Relaxed structures from a DFT study of Si on Ga's site at the As core of the 30° Shockley partial in GaAs (F-43m)

They can include metastable forms and reference structures, such as a clean host or a free molecule. Learned potentials proposed many of the starting structures, and made any amorphous part.

The defect in the dipole's cell (As288Ga287Si, charge -1), relaxed in r2SCAN:
576
Lattice="21.4436 -19.6645 0.9696 20.3312 19.6645 -0.8532 0 0 16.0337" pbc="T T T"
As 12.497 9.405 -0.357
Ga 28.755 10.241 -0.291
As 17.192 6.126 -0.182
As 24.161 6.137 -0.151
Ga 26.468 6.958 -0.205
As 19.493 9.396 -0.161
As 26.446 9.42 -0.209
Ga 14.83 10.215 -0.231
Ga 21.809 10.215 -0.155
As 14.857 12.677 -0.202
Ga 24.13 13.5 -0.15
As 21.917 2.858 -0.071
Ga 17.243 3.67 -0.117
Ga 24.221 3.68 -0.097
Ga 19.512 6.94 -0.149
As 21.82 12.669 -0.12
Ga 17.188 13.489 -0.128
As 24.162 15.949 -0.072
Ga 15.099 0.388 0.036
Ga 22.027 0.404 0.047
As 17.249 15.944 -0.04
Ga 19.58 16.778 -0.011
As 12.821 -0.442 0.122
Ga 26.861 -2.86 0.239
Ga 12.952 -2.889 0.263
As 29.295 -6.941 0.405
Si 10.705 -6.161 0.446
As 31.641 -3.587 0.397
Ga 31.623 -6.071 0.498
As 10.663 -3.793 0.451
As 8.452 -6.955 0.587
Ga 6.132 -2.862 0.731
Ga 33.997 -2.808 0.865
As 6.256 -0.412 0.907
Ga 3.99 0.417 0.944
As 41.204 -0.424 1.118
Ga 38.922 0.412 1.173
As 4.239 2.872 1.212
As 34.158 -0.365 1.284
Ga 6.613 3.646 1.294
As 6.649 6.118 1.385
Ga 34.488 3.747 1.509
As 34.529 6.191 1.539
Ga 8.991 6.917 1.559
Ga 11.329 10.25 1.62
As 11.412 2.782 1.701
As 32.188 2.997 1.676
As 13.686 6.119 1.725
Ga 29.908 6.997 1.671
As 29.887 9.442 1.698
As 9.441 -0.589 1.768
Ga 13.717 3.655 1.802
Ga 27.678 3.682 1.85
As 27.622 6.141 1.791
Ga 16.01 6.939 1.807
As 16.002 9.399 1.787
As 22.968 9.395 1.844
Ga 18.326 10.214 1.84
Ga 25.276 10.214 1.807
As 25.286 12.662 1.829
As 18.428 2.857 1.909
As 25.382 2.859 1.911
Ga 20.74 3.671 1.92
As 20.681 6.125 1.862
Ga 22.993 6.941 1.854
As 18.346 12.672 1.877
Ga 20.668 13.494 1.895
As 23.22 -0.42 2.048
As 30.04 -0.409 1.955
Ga 25.519 0.404 2.009
As 20.718 15.949 1.981
Ga 23.038 16.786 1.96
As 16.242 -0.408 2.086
Ga 11.602 0.337 2.116
Ga 18.547 0.407 2.055
As 18.729 -16.788 2.214
Ga 21.045 -15.961 2.184
As 21.044 -3.685 2.189
Ga 16.393 -2.854 2.205
Ga 23.357 -2.871 2.192
As 21.11 -13.504 2.258
Ga 16.502 -12.669 2.313
Ga 23.433 -12.688 2.271
As 16.506 -10.218 2.334
As 23.453 -10.23 2.295
Ga 18.817 -9.404 2.291
Ga 25.781 -9.422 2.34
As 18.79 -6.952 2.272
As 25.77 -6.963 2.31
Ga 14.156 -6.113 2.317
Ga 21.104 -6.137 2.259
As 14.092 -3.673 2.288
As 28.052 -3.682 2.286
Ga 30.372 -2.823 2.323
Ga 11.856 -9.415 2.427
As 11.816 -6.93 2.412
Ga 28.095 -6.139 2.381
Ga 32.165 0.656 2.378
As 30.452 -10.266 2.489
As 32.793 -6.936 2.539
Ga 9.51 -2.864 2.498
Ga 7.252 -6.155 2.646
As 7.242 -3.735 2.701
Ga 35.135 -6.15 2.76
As 35.188 -3.692 2.847
Ga 37.544 -2.89 2.943
Ga 7.571 0.36 2.939
As 2.863 -0.415 2.962
Ga 0.571 0.417 3.033
As 37.78 -0.436 3.157
Ga 35.5 0.365 3.251
As 7.786 2.815 3.319
As 35.616 2.856 3.463
Ga 33.371 7.014 3.547
Ga 10.154 3.579 3.616
As 10.164 6.069 3.603
Ga 31.082 3.851 3.69
As 31.049 6.268 3.68
Ga 12.49 6.925 3.702
As 12.496 9.403 3.653
Ga 28.732 10.228 3.728
As 14.923 2.848 3.846
As 28.841 2.864 3.841
As 17.189 6.124 3.827
Ga 26.463 6.95 3.803
As 19.492 9.394 3.846
As 26.431 9.402 3.801
Ga 14.827 10.219 3.778
As 14.849 12.683 3.808
As 21.915 2.853 3.933
Ga 17.244 3.668 3.895
Ga 24.217 3.671 3.909
As 24.158 6.126 3.855
Ga 19.51 6.939 3.859
Ga 21.809 10.214 3.852
As 21.826 12.669 3.885
Ga 17.182 13.491 3.884
Ga 24.141 13.496 3.859
As 24.169 15.949 3.944
Ga 22.051 0.401 4.037
Ga 28.912 0.381 3.979
As 17.236 15.947 3.979
Ga 19.566 16.779 3.999
As 19.754 -0.416 4.051
As 26.629 -0.422 4.055
Ga 15.049 0.4 4.086
As 22.191 -16.784 4.18
Ga 17.579 -15.964 4.235
Ga 24.528 -15.963 4.189
As 17.569 -3.684 4.204
As 24.533 -3.695 4.22
Ga 19.873 -2.867 4.178
As 12.738 -0.429 4.193
As 17.642 -13.505 4.3
As 24.591 -13.504 4.276
Ga 19.955 -12.686 4.268
Ga 26.929 -12.7 4.343
As 19.969 -10.228 4.293
Ga 15.346 -9.401 4.34
Ga 22.287 -9.414 4.294
As 15.302 -6.954 4.316
As 22.268 -6.959 4.271
Ga 17.616 -6.133 4.265
Ga 24.59 -6.15 4.298
Ga 12.931 -2.867 4.306
Ga 26.85 -2.868 4.254
As 13.036 -10.203 4.412
As 26.955 -10.233 4.36
As 29.298 -6.938 4.413
As 31.656 -3.585 4.402
Ga 29.289 -9.414 4.465
Ga 10.651 -6.108 4.491
Ga 31.629 -6.069 4.504
As 10.634 -3.66 4.515
As 8.384 -6.994 4.618
Ga 6.151 -2.89 4.755
Ga 34.036 -2.846 4.857
As 6.348 -0.434 4.916
Ga 32.248 0.653 4.861
Ga 4.054 0.418 4.973
As 41.161 -0.421 5.13
Ga 38.871 0.415 5.205
As 4.244 2.876 5.222
As 34.368 -0.43 5.279
Ga 6.601 3.676 5.297
As 6.647 6.137 5.391
Ga 34.506 3.76 5.479
As 34.53 6.204 5.53
As 32.225 2.979 5.638
Ga 8.99 6.923 5.569
Ga 11.329 10.252 5.629
As 11.379 2.777 5.721
As 13.676 6.107 5.737
Ga 29.901 7.006 5.712
As 29.89 9.442 5.718
Ga 13.714 3.639 5.816
Ga 27.668 3.683 5.828
As 27.616 6.139 5.8
Ga 16.005 6.932 5.815
As 15.998 9.393 5.793
Ga 18.324 10.208 5.847
Ga 25.268 10.204 5.818
As 30.238 -0.351 5.949
As 18.439 2.857 5.915
As 25.374 2.855 5.919
Ga 20.748 3.671 5.927
As 20.682 6.124 5.869
Ga 22.993 6.937 5.859
As 22.961 9.389 5.853
As 18.346 12.664 5.881
As 25.259 12.651 5.856
Ga 20.667 13.489 5.9
Ga 18.597 0.407 6.039
Ga 25.482 0.401 6.044
As 20.712 15.944 5.984
Ga 23.027 16.783 5.968
As 16.312 -0.421 6.053
As 23.195 -0.425 6.066
As 18.717 -16.785 6.226
Ga 21.038 -15.959 6.195
As 21.041 -3.688 6.196
Ga 16.414 -2.87 6.204
Ga 23.352 -2.875 6.201
As 21.105 -13.501 6.267
Ga 16.503 -12.663 6.315
Ga 23.43 -12.684 6.279
As 16.501 -10.213 6.337
As 23.452 -10.226 6.304
Ga 18.812 -9.403 6.297
As 18.779 -6.952 6.273
As 25.776 -6.954 6.32
Ga 14.162 -6.153 6.338
Ga 21.095 -6.14 6.264
As 14.125 -3.709 6.275
As 28.074 -3.661 6.291
Ga 30.399 -2.785 6.321
Ga 11.615 0.367 6.262
Ga 11.875 -9.441 6.437
Ga 25.782 -9.416 6.352
As 11.869 -7.006 6.416
Ga 28.105 -6.125 6.389
As 30.452 -10.262 6.498
As 32.79 -6.934 6.55
Ga 7.226 -6.198 6.65
Ga 9.525 -2.995 6.636
As 7.225 -3.766 6.735
Ga 35.13 -6.148 6.779
As 35.172 -3.688 6.881
As 2.846 -0.416 6.945
Ga 37.521 -2.876 6.96
Ga 0.565 0.42 7.012
Ga 7.339 0.416 7.016
As 37.694 -0.413 7.2
As 9.52 -0.616 7.296
Ga 35.402 0.452 7.333
As 7.756 2.842 7.325
As 35.592 2.914 7.481
Ga 10.151 3.587 7.648
As 10.156 6.073 7.615
Ga 33.374 6.985 7.561
Ga 31.082 3.727 7.676
As 31.069 6.179 7.677
Ga 12.488 6.926 7.713
As 12.494 9.403 7.66
Ga 28.722 10.23 7.733
As 28.81 2.884 7.84
As 17.196 6.131 7.835
Ga 26.456 6.939 7.812
As 26.427 9.389 7.81
Ga 14.828 10.213 7.786
As 14.856 12.674 7.814
Ga 28.995 0.438 7.914
As 14.949 2.849 7.852
As 21.917 2.852 7.944
Ga 17.26 3.678 7.899
Ga 24.218 3.671 7.919
As 24.152 6.124 7.865
Ga 19.515 6.942 7.867
As 19.49 9.395 7.856
Ga 21.805 10.211 7.862
As 21.808 12.664 7.9
Ga 17.188 13.487 7.888
Ga 24.116 13.487 7.875
As 26.695 -0.412 8.033
As 17.241 15.943 7.975
As 24.14 15.937 7.955
Ga 19.57 16.777 8.004
As 12.967 -0.459 8.146
As 19.748 -0.417 8.068
Ga 15.213 0.408 8.059
Ga 22.04 0.399 8.056
As 22.189 -16.783 8.186
Ga 17.576 -15.954 8.249
Ga 24.524 -15.96 8.201
As 17.575 -3.69 8.215
As 24.539 -3.688 8.226
Ga 19.875 -2.868 8.189
As 17.635 -13.495 8.311
As 24.589 -13.502 8.283
Ga 19.95 -12.681 8.278
As 19.965 -10.223 8.301
Ga 22.285 -9.41 8.303
As 15.319 -6.966 8.338
As 22.264 -6.954 8.279
Ga 17.624 -6.141 8.282
Ga 24.589 -6.144 8.306
Ga 12.99 -2.917 8.293
Ga 26.859 -2.861 8.255
Ga 26.928 -12.704 8.359
As 13.037 -10.236 8.431
As 26.953 -10.236 8.372
Ga 15.342 -9.414 8.354
As 29.294 -6.939 8.423
As 31.641 -3.585 8.414
Ga 29.286 -9.415 8.475
Ga 10.732 -6.297 8.476
Ga 31.623 -6.069 8.515
As 10.76 -3.895 8.492
As 8.396 -7.004 8.619
Ga 6.107 -2.889 8.764
Ga 33.997 -2.806 8.88
As 6.151 -0.427 8.955
Ga 3.907 0.432 9.007
As 41.186 -0.423 9.12
Ga 38.909 0.415 9.179
As 4.222 2.878 9.241
As 34.158 -0.362 9.298
Ga 6.595 3.659 9.333
As 6.642 6.126 9.41
Ga 34.485 3.755 9.528
As 34.521 6.201 9.56
Ga 8.986 6.919 9.586
Ga 11.328 10.25 9.638
As 11.431 2.796 9.714
As 32.187 2.997 9.693
As 13.691 6.125 9.742
Ga 29.905 6.993 9.688
As 29.893 9.43 9.708
Ga 13.744 3.664 9.819
As 27.62 6.133 9.808
Ga 16.016 6.943 9.825
As 16.002 9.401 9.804
Ga 25.272 10.21 9.821
As 9.586 -0.63 9.852
As 18.441 2.858 9.925
As 25.38 2.855 9.928
Ga 20.748 3.673 9.935
Ga 27.676 3.677 9.868
As 20.684 6.126 9.879
Ga 22.994 6.94 9.87
As 22.964 9.392 9.862
Ga 18.326 10.214 9.858
As 18.342 12.669 9.896
As 25.27 12.658 9.857
Ga 20.662 13.489 9.918
As 30.039 -0.408 9.973
Ga 25.518 0.401 10.028
As 20.699 15.943 9.999
Ga 23.012 16.779 9.983
As 16.328 -0.419 10.093
As 23.219 -0.421 10.067
Ga 11.785 0.378 10.1
Ga 18.607 0.409 10.068
As 18.722 -16.785 10.23
Ga 21.038 -15.956 10.202
As 21.044 -3.686 10.207
Ga 16.426 -2.87 10.216
Ga 23.356 -2.873 10.21
As 21.104 -13.5 10.274
Ga 16.497 -12.666 10.333
Ga 23.428 -12.685 10.289
As 23.449 -10.228 10.312
Ga 18.81 -9.403 10.31
As 18.781 -6.952 10.293
As 25.766 -6.962 10.329
Ga 21.097 -6.138 10.277
As 14.142 -3.715 10.296
As 28.05 -3.68 10.304
Ga 30.37 -2.822 10.34
As 16.499 -10.215 10.354
Ga 25.778 -9.422 10.363
Ga 14.167 -6.161 10.352
Ga 28.092 -6.138 10.399
Ga 9.578 -3.022 10.446
Ga 32.166 0.656 10.395
As 30.45 -10.265 10.507
Ga 11.885 -9.467 10.464
As 11.887 -7.041 10.484
As 32.792 -6.936 10.555
Ga 7.237 -6.178 10.634
As 7.257 -3.743 10.714
Ga 35.134 -6.151 10.777
As 35.185 -3.692 10.863
Ga 7.486 0.355 10.914
Ga 37.541 -2.889 10.96
As 2.778 -0.422 10.988
Ga 0.512 0.422 11.049
As 37.778 -0.435 11.171
Ga 35.499 0.367 11.267
As 7.811 2.795 11.323
As 35.612 2.858 11.48
As 10.167 6.06 11.618
Ga 33.374 7.006 11.59
Ga 10.186 3.567 11.658
Ga 31.082 3.848 11.708
As 31.049 6.264 11.697
Ga 12.492 6.926 11.721
As 12.495 9.404 11.669
Ga 28.731 10.225 11.727
As 17.197 6.13 11.844
Ga 26.462 6.948 11.816
As 26.431 9.398 11.814
Ga 14.826 10.219 11.796
As 14.847 12.683 11.826
As 14.944 2.853 11.862
As 28.839 2.863 11.86
Ga 17.257 3.676 11.908
Ga 24.217 3.671 11.927
As 24.158 6.126 11.873
Ga 19.515 6.943 11.876
As 19.495 9.397 11.864
Ga 21.811 10.215 11.871
As 21.826 12.669 11.91
Ga 17.179 13.49 11.903
Ga 24.14 13.497 11.882
Ga 28.911 0.38 11.998
As 21.916 2.854 11.952
As 17.23 15.945 11.997
As 24.168 15.946 11.952
Ga 19.559 16.778 12.021
As 19.763 -0.415 12.086
As 26.626 -0.422 12.076
Ga 15.137 0.405 12.061
Ga 22.057 0.402 12.063
As 22.178 -16.783 12.199
Ga 24.516 -15.957 12.221
As 17.578 -3.686 12.231
As 24.531 -3.694 12.24
Ga 19.879 -2.866 12.201
As 12.865 -0.433 12.151
Ga 17.575 -15.963 12.254
As 17.639 -13.503 12.319
As 24.585 -13.5 12.295
Ga 19.952 -12.684 12.288
As 19.966 -10.226 12.311
Ga 22.285 -9.412 12.313
As 22.266 -6.957 12.29
Ga 17.621 -6.135 12.301
Ga 24.588 -6.148 12.317
Ga 12.962 -2.884 12.274
Ga 26.848 -2.867 12.273
Ga 26.928 -12.708 12.376
As 26.954 -10.239 12.381
Ga 15.348 -9.405 12.372
As 15.309 -6.958 12.365
As 29.297 -6.939 12.43
As 31.656 -3.585 12.419
As 13.04 -10.215 12.47
Ga 29.287 -9.416 12.485
Ga 10.693 -6.19 12.461
Ga 31.628 -6.07 12.521
As 10.702 -3.772 12.463
As 8.395 -6.999 12.611
Ga 6.14 -2.859 12.75
Ga 34.036 -2.846 12.875
As 6.265 -0.413 12.919
Ga 32.25 0.65 12.879
Ga 3.995 0.413 12.966
As 41.142 -0.422 13.159
Ga 38.858 0.413 13.228
As 4.241 2.867 13.238
As 34.371 -0.431 13.297
Ga 6.622 3.619 13.333
As 6.654 6.1 13.409
Ga 34.508 3.753 13.504
As 34.536 6.195 13.563
Ga 8.992 6.911 13.587
Ga 11.327 10.25 13.646
As 9.444 -0.6 13.729
As 11.419 2.777 13.732
As 32.225 2.977 13.657
Ga 29.902 7.001 13.727
As 29.886 9.44 13.724
Ga 13.725 3.653 13.83
Ga 27.668 3.684 13.847
As 13.687 6.118 13.751
As 27.616 6.142 13.816
Ga 16.012 6.94 13.831
As 16.002 9.399 13.81
Ga 25.279 10.215 13.829
As 18.438 2.86 13.935
As 25.374 2.857 13.938
Ga 20.747 3.673 13.946
As 20.686 6.127 13.888
Ga 22.997 6.943 13.877
As 22.97 9.396 13.87
Ga 18.327 10.212 13.865
As 18.347 12.667 13.9
As 25.292 12.663 13.875
Ga 20.667 13.491 13.919
As 30.239 -0.352 13.967
As 20.716 15.944 14
Ga 23.032 16.785 13.978
As 16.294 -0.413 14.089
As 23.193 -0.422 14.094
Ga 11.609 0.327 14.128
Ga 18.585 0.41 14.069
Ga 25.481 0.403 14.066
As 18.712 -16.786 14.244
Ga 21.032 -15.958 14.215
As 21.04 -3.685 14.222
Ga 16.412 -2.86 14.223
Ga 23.351 -2.873 14.223
As 21.103 -13.501 14.285
Ga 16.507 -12.666 14.339
Ga 23.428 -12.683 14.3
As 23.453 -10.225 14.321
Ga 18.817 -9.403 14.321
As 18.789 -6.951 14.302
As 25.777 -6.954 14.336
Ga 21.101 -6.137 14.287
As 14.115 -3.686 14.292
As 28.074 -3.662 14.308
Ga 30.399 -2.786 14.339
As 16.507 -10.215 14.364
Ga 25.783 -9.416 14.37
Ga 14.166 -6.122 14.38
Ga 28.105 -6.125 14.406
As 30.452 -10.27 14.513
Ga 11.864 -9.442 14.493
As 11.833 -6.972 14.516
Ga 9.53 -2.89 14.459
As 32.789 -6.936 14.566
Ga 7.257 -6.15 14.624
As 7.249 -3.729 14.722
Ga 35.128 -6.149 14.797
As 35.172 -3.689 14.9
Ga 37.523 -2.878 14.981
As 2.836 -0.418 14.961
Ga 7.598 0.323 15
Ga 0.562 0.419 15.036
As 37.698 -0.417 15.228
Ga 35.405 0.444 15.356
As 7.807 2.792 15.352
As 35.597 2.904 15.501
As 10.168 6.068 15.627
Ga 33.374 6.985 15.587
Ga 10.169 3.578 15.657
Ga 31.084 3.727 15.694
As 31.069 6.182 15.696
Ga 12.491 6.929 15.726
Ga 28.997 0.44 15.931
As 14.929 2.842 15.87
As 28.812 2.886 15.858
As 19.728 -0.412 16.101
As 26.698 -0.41 16.051
As 22.192 -16.784 16.2
Ga 24.53 -15.962 16.215
As 17.56 -3.678 16.242
As 24.542 -3.687 16.244
Ga 19.866 -2.863 16.211
Ga 17.578 -15.96 16.269
As 17.641 -13.501 16.33
As 24.592 -13.504 16.298
Ga 19.954 -12.684 16.298
As 19.972 -10.226 16.32
Ga 22.29 -9.411 16.321
As 22.272 -6.955 16.297
Ga 17.63 -6.128 16.304
Ga 24.595 -6.143 16.323
Ga 26.935 -12.714 16.37
As 26.956 -10.244 16.384
Ga 15.348 -9.407 16.376
As 15.321 -6.955 16.363
As 13.04 -10.227 16.466
Ga 29.288 -9.419 16.49
